Relaxed structures: Pnma GdAlO3(001) on F-43m ZnS(110)

1 cell of GdAlO3(001) on 2 of ZnS(110), with [100] along [001]; the film is strained by +2.6% and +1.8% in the plane and −1.3% along its normal. The learned potential PET-MAD placed the film on the substrate, for up to three pairs of terminations. DFT then relaxed up to 6 Å on each side of the interface, with the rest of the substrate held and the rest of the film rigid, and the same atoms of each slab alone.

The interface (14 Al, 14 Gd, 42 O, 20 S and 20 Zn atoms), relaxed in r2SCAN+rVV10:
110
Lattice="0 5.3705 0 -7.595 0 0 0 0 50.4" pbc="T T F"
S -3.799 4.121 7.15
S -0.002 4.121 7.15
Zn -5.699 3.067 7.715
Zn -1.902 3.067 7.715
Zn -7.593 5.366 9.09
Zn -3.796 5.366 9.09
S -5.695 1.343 9.191
S -1.898 1.343 9.191
S -7.594 4.047 11.048
S -3.796 4.047 11.048
Zn -5.695 2.696 11.098
Zn -1.898 2.696 11.098
Zn -3.798 0 12.968
Zn 0 0 12.968
S -5.696 1.343 12.968
S -1.899 1.343 12.968
Zn -5.696 2.685 14.867
Zn -1.899 2.685 14.867
S -3.798 4.028 14.867
S 0 4.028 14.867
Zn -3.798 0 16.766
Zn 0 0 16.766
S -5.696 1.343 16.766
S -1.899 1.343 16.766
Zn -5.696 2.685 18.664
Zn -1.899 2.685 18.664
S -3.798 4.028 18.664
S 0 4.028 18.664
Zn -7.583 0.008 20.555
Zn -3.811 0.008 20.555
S -1.899 1.333 20.552
S -5.697 1.358 20.573
Zn -1.9 2.715 22.413
S -7.59 4.021 22.442
S -3.804 4.021 22.442
Zn -5.697 2.677 22.504
Zn -3.735 0.047 24.25
Zn -0.067 0.047 24.25
S -5.698 1.331 24.389
S -1.9 1.498 24.358
O -3.629 4.781 26.107
O -0.172 4.781 26.107
Gd -5.698 0.306 26.986
Gd -1.902 0.656 27.036
O -5.697 3.386 27.019
Al -7.583 3.35 27.199
Al -3.812 3.35 27.2
O -1.9 3.085 27.408
O -7.361 1.656 28.004
O -4.035 1.656 28.002
O -7.41 4.373 28.692
O -3.984 4.375 28.695
O -1.9 0.526 29.309
Gd -5.696 3.007 29.53
Al -3.788 0.602 29.647
Al -0.013 0.6 29.64
Gd -1.901 3.566 29.739
O -5.699 0.713 29.96
O -3.513 2.176 30.686
O -0.285 2.17 30.698
O -3.481 4.88 31.182
O -0.322 4.872 31.17
O -5.687 3.422 31.789
Gd -1.895 0.891 32.125
Al -3.802 3.3 32.202
Al -0.005 3.3 32.203
Gd -5.711 0.338 32.282
O -1.918 3.179 32.617
O -4.159 1.706 33.27
O -7.272 1.77 33.304
O -4.158 4.391 33.71
O -7.274 4.455 33.675
O -1.918 0.497 34.363
Gd -5.709 3.024 34.698
Al -3.803 0.615 34.778
Al -0.005 0.616 34.777
Gd -1.894 3.577 34.853
O -5.687 0.735 35.19
O -3.447 2.21 35.842
O -0.331 2.145 35.877
O -0.333 4.83 36.249
O -3.446 4.894 36.283
O -5.687 3.422 36.936
Gd -1.895 0.891 37.272
Al -3.802 3.3 37.349
Al -0.005 3.3 37.35
Gd -5.711 0.338 37.428
O -1.918 3.179 37.764
O -7.246 1.713 38.369
O -4.161 1.706 38.358
O -7.256 4.428 38.844
O -4.156 4.423 38.857
O -1.906 0.479 39.489
Gd -5.703 3.029 39.799
Al -3.812 0.619 39.9
Al -0.003 0.62 39.905
Gd -1.911 3.629 40.013
O -5.705 0.779 40.336
O -3.525 2.235 40.801
O -0.295 2.235 40.804
O -3.511 4.886 41.476
O -0.304 4.884 41.471
O -5.706 3.545 42.223
Al -3.77 3.179 42.338
Al -0.041 3.179 42.337
Gd -5.701 0.561 42.538
Gd -1.905 0.945 42.507
O -1.906 3.237 42.681
O -7.453 1.637 43.312
O -3.952 1.64 43.314

The strained slab of Pnma GdAlO3(001) alone (14 Al, 14 Gd and 42 O atoms), relaxed in r2SCAN+rVV10:
70
Lattice="0 5.3705 0 -7.595 0 0 0 0 30.24" pbc="T T F"
O -3.67 4.971 6.521
O -0.134 4.972 6.52
O -5.699 3.36 7.196
Gd -1.903 0.682 7.327
Gd -5.699 0.331 7.36
Al -7.566 3.452 7.513
Al -3.831 3.451 7.513
O -1.901 3.108 7.614
O -7.337 1.761 8.41
O -4.061 1.76 8.407
O -7.341 4.409 9.036
O -4.052 4.409 9.038
O -1.901 0.505 9.573
Gd -5.697 3.011 9.872
Al -3.792 0.631 9.982
Al -0.01 0.63 9.975
Gd -1.902 3.566 10.056
O -5.7 0.739 10.337
O -3.481 2.184 11.04
O -0.317 2.179 11.052
O -3.462 4.889 11.507
O -0.343 4.88 11.496
O -5.688 3.437 12.133
Gd -1.896 0.905 12.47
Al -3.803 3.314 12.546
Al -0.006 3.315 12.547
Gd -5.712 0.353 12.626
O -1.919 3.194 12.961
O -4.16 1.72 13.614
O -7.273 1.785 13.649
O -7.275 4.47 14.019
O -4.159 4.405 14.054
O -1.919 0.511 14.707
Gd -5.71 3.038 15.042
Al -3.804 0.629 15.122
Al -0.006 0.63 15.121
Gd -1.895 3.592 15.197
O -5.688 0.75 15.535
O -3.448 2.224 16.186
O -0.332 2.159 16.222
O -0.334 4.845 16.593
O -3.447 4.909 16.627
O -5.688 3.437 17.28
Gd -1.896 0.905 17.616
Al -3.803 3.314 17.693
Al -0.006 3.315 17.694
Gd -5.712 0.353 17.772
O -1.919 3.194 18.108
O -7.247 1.727 18.713
O -4.162 1.72 18.702
O -7.257 4.443 19.188
O -4.157 4.438 19.202
O -1.907 0.493 19.833
Gd -5.704 3.043 20.143
Al -3.813 0.633 20.244
Al -0.004 0.634 20.25
Gd -1.912 3.644 20.357
O -5.706 0.794 20.68
O -3.526 2.25 21.145
O -0.296 2.25 21.148
O -3.512 4.901 21.82
O -0.305 4.899 21.815
O -5.707 3.559 22.567
Al -3.771 3.193 22.682
Al -0.042 3.193 22.681
Gd -5.702 0.575 22.883
Gd -1.906 0.96 22.851
O -1.907 3.252 23.025
O -7.454 1.651 23.656
O -3.953 1.654 23.658

The interface (14 Al, 14 Gd, 42 O, 20 S and 20 Zn atoms), relaxed in r2SCAN+rVV10:
110
Lattice="0 5.3705 0 -7.595 0 0 0 0 50.4" pbc="T T F"
S -3.799 4.121 7.065
S -0.002 4.121 7.065
Zn -5.699 3.067 7.631
Zn -1.902 3.067 7.631
Zn -7.593 5.366 9.006
Zn -3.796 5.366 9.006
S -5.695 1.343 9.107
S -1.898 1.343 9.107
Zn -5.695 2.696 11.013
Zn -1.898 2.696 11.013
S -7.594 4.047 10.964
S -3.796 4.047 10.964
Zn -3.798 0 12.884
Zn 0 0 12.884
S -5.696 1.343 12.884
S -1.899 1.343 12.884
Zn -5.696 2.685 14.783
Zn -1.899 2.685 14.783
S -3.798 4.028 14.783
S 0 4.028 14.783
Zn -3.798 0 16.681
Zn 0 0 16.681
S -5.696 1.343 16.681
S -1.899 1.343 16.681
Zn -5.696 2.685 18.58
Zn -1.899 2.685 18.58
S -3.798 4.028 18.58
S 0 4.028 18.58
Zn -7.58 0.008 20.471
Zn -3.808 0.008 20.471
S -1.897 1.333 20.468
S -5.694 1.359 20.49
Zn -1.895 2.714 22.33
Zn -5.692 2.677 22.421
S -7.585 4.021 22.358
S -3.799 4.021 22.358
Zn -3.726 0.046 24.167
Zn -0.058 0.046 24.167
S -5.69 1.33 24.306
S -1.892 1.497 24.275
O -3.618 4.78 26.024
O -0.162 4.78 26.024
Gd -5.687 0.304 26.903
O -5.686 3.384 26.936
Gd -1.891 0.654 26.953
Al -7.572 3.349 27.116
Al -3.801 3.349 27.117
O -1.889 3.084 27.324
O -7.35 1.655 27.921
O -4.024 1.654 27.919
O -7.398 4.372 28.609
O -3.972 4.373 28.611
O -1.889 0.524 29.226
Gd -5.684 3.006 29.447
Al -3.777 0.6 29.564
Al -0.001 0.598 29.557
Gd -1.89 3.564 29.656
O -5.688 0.711 29.877
O -3.502 2.174 30.602
O -0.273 2.168 30.615
O -3.469 4.879 31.099
O -0.311 4.87 31.087
O -5.675 3.42 31.706
Gd -1.883 0.889 32.042
Al -7.589 3.298 32.12
Al -3.791 3.298 32.119
Gd -5.699 0.336 32.198
O -1.906 3.177 32.534
O -4.148 1.704 33.186
O -7.261 1.768 33.221
O -4.147 4.389 33.627
O -7.262 4.453 33.592
O -1.907 0.495 34.279
Gd -5.697 3.022 34.615
Al -7.589 0.614 34.694
Al -3.792 0.612 34.694
Gd -1.882 3.575 34.77
O -5.675 0.733 35.107
O -0.32 2.143 35.794
O -3.435 2.208 35.758
O -0.321 4.828 36.165
O -3.434 4.892 36.2
O -5.675 3.42 36.852
Gd -1.883 0.889 37.189
Gd -5.699 0.336 37.345
Al -7.589 3.298 37.267
Al -3.791 3.298 37.265
O -1.906 3.177 37.68
O -4.167 1.716 38.298
O -7.25 1.75 38.354
O -7.215 4.441 38.712
O -4.129 4.396 38.825
O -1.947 0.506 39.35
Al -3.78 0.63 39.8
Al -0.01 0.628 39.812
Gd -5.702 3.027 39.821
Gd -1.883 3.537 39.884
O -5.662 0.719 40.294
O -3.493 2.209 40.798
O -0.266 2.12 40.973
O -0.501 4.805 41.069
O -3.455 4.83 41.593
O -5.757 3.442 42.174
Al -3.58 3.118 42.372
Al -0.026 3.709 42.381
Gd -5.464 0.487 42.506
Gd -1.703 0.853 42.512
O -1.724 3.147 42.815
O -3.839 1.65 43.36
O -7.431 5.281 43.399

The strained slab of Pnma GdAlO3(001) alone (14 Al, 14 Gd and 42 O atoms), relaxed in r2SCAN+rVV10:
70
Lattice="0 5.3705 0 -7.595 0 0 0 0 30.72" pbc="T T F"
O -3.654 4.97 6.675
O -0.119 4.971 6.675
O -5.684 3.358 7.35
Gd -5.683 0.33 7.515
Gd -1.887 0.681 7.482
Al -7.551 3.451 7.668
Al -3.816 3.45 7.668
O -1.886 3.107 7.769
O -7.321 1.76 8.565
O -4.046 1.759 8.562
O -7.325 4.408 9.191
O -4.037 4.408 9.193
O -1.885 0.504 9.728
Gd -5.681 3.01 10.028
Al -7.59 0.629 10.131
Al -3.777 0.63 10.137
Gd -1.887 3.564 10.211
O -5.685 0.738 10.493
O -3.466 2.183 11.195
O -0.302 2.178 11.207
O -3.447 4.887 11.662
O -0.327 4.879 11.651
O -5.672 3.435 12.289
Gd -1.88 0.904 12.625
Al -7.586 3.313 12.703
Al -3.788 3.313 12.702
Gd -5.696 0.351 12.781
O -1.903 3.192 13.117
O -4.145 1.719 13.769
O -7.258 1.783 13.804
O -4.144 4.404 14.21
O -7.259 4.468 14.175
O -1.904 0.51 14.862
Gd -5.694 3.037 15.198
Al -7.586 0.628 15.276
Al -3.789 0.627 15.277
Gd -1.879 3.59 15.353
O -5.672 0.748 15.69
O -3.432 2.223 16.341
O -0.317 2.158 16.377
O -0.318 4.843 16.748
O -3.431 4.907 16.782
O -5.672 3.435 17.435
Gd -1.88 0.904 17.771
Al -7.586 3.313 17.849
Al -3.788 3.313 17.848
Gd -5.696 0.351 17.928
O -1.903 3.192 18.263
O -4.164 1.731 18.881
O -7.247 1.765 18.937
O -7.212 4.455 19.294
O -4.126 4.411 19.408
O -1.944 0.521 19.933
Al -3.777 0.645 20.383
Al -0.007 0.643 20.395
Gd -5.699 3.042 20.404
Gd -1.88 3.552 20.467
O -5.659 0.734 20.876
O -3.49 2.224 21.381
O -0.263 2.135 21.556
O -0.498 4.82 21.652
O -3.453 4.845 22.175
O -5.754 3.457 22.757
Al -3.577 3.133 22.954
Al -0.023 3.724 22.964
Gd -5.461 0.502 23.088
Gd -1.7 0.868 23.095
O -1.721 3.162 23.398
O -3.836 1.665 23.942
O -7.428 5.296 23.982
